Relaxed crystal structures

NiBeZn (I4mm), relaxed in r2SCAN:
{"group": "I4mm", "cell": {"a": 2.722, "c": 8.421}, "sites": [["Be", "2a", 0, 0, 0], ["Ni", "2a", 0, 0, 0.6282], ["Zn", "2a", 0, 0, 0.3182]]}

Ni5PdBe4Zn3 (I4mm), relaxed in r2SCAN:
{"group": "I4mm", "cell": {"a": 2.645, "c": 38.536}, "sites": [["Be", "2a", 0, 0, 0], ["Be", "2a", 0, 0, 0.1497], ["Be", "2a", 0, 0, 0.2164], ["Be", "2a", 0, 0, 0.2831], ["Zn", "2a", 0, 0, 0.0735], ["Zn", "2a", 0, 0, 0.3594], ["Zn", "2a", 0, 0, 0.4572], ["Ni", "2a", 0, 0, 0.5296], ["Ni", "2a", 0, 0, 0.6171], ["Ni", "2a", 0, 0, 0.6834], ["Ni", "2a", 0, 0, 0.7495], ["Ni", "2a", 0, 0, 0.8156], ["Pd", "2a", 0, 0, 0.9085]]}

Ni4Be2Zn2Si (I4mm), relaxed in r2SCAN:
{"group": "I4mm", "cell": {"a": 2.718, "c": 25.377}, "sites": [["Be", "2a", 0, 0, 0], ["Be", "2a", 0, 0, 0.2159], ["Zn", "2a", 0, 0, 0.106], ["Zn", "2a", 0, 0, 0.4395], ["Si", "2a", 0, 0, 0.3215], ["Ni", "2a", 0, 0, 0.5428], ["Ni", "2a", 0, 0, 0.6689], ["Ni", "2a", 0, 0, 0.7691], ["Ni", "2a", 0, 0, 0.873]]}
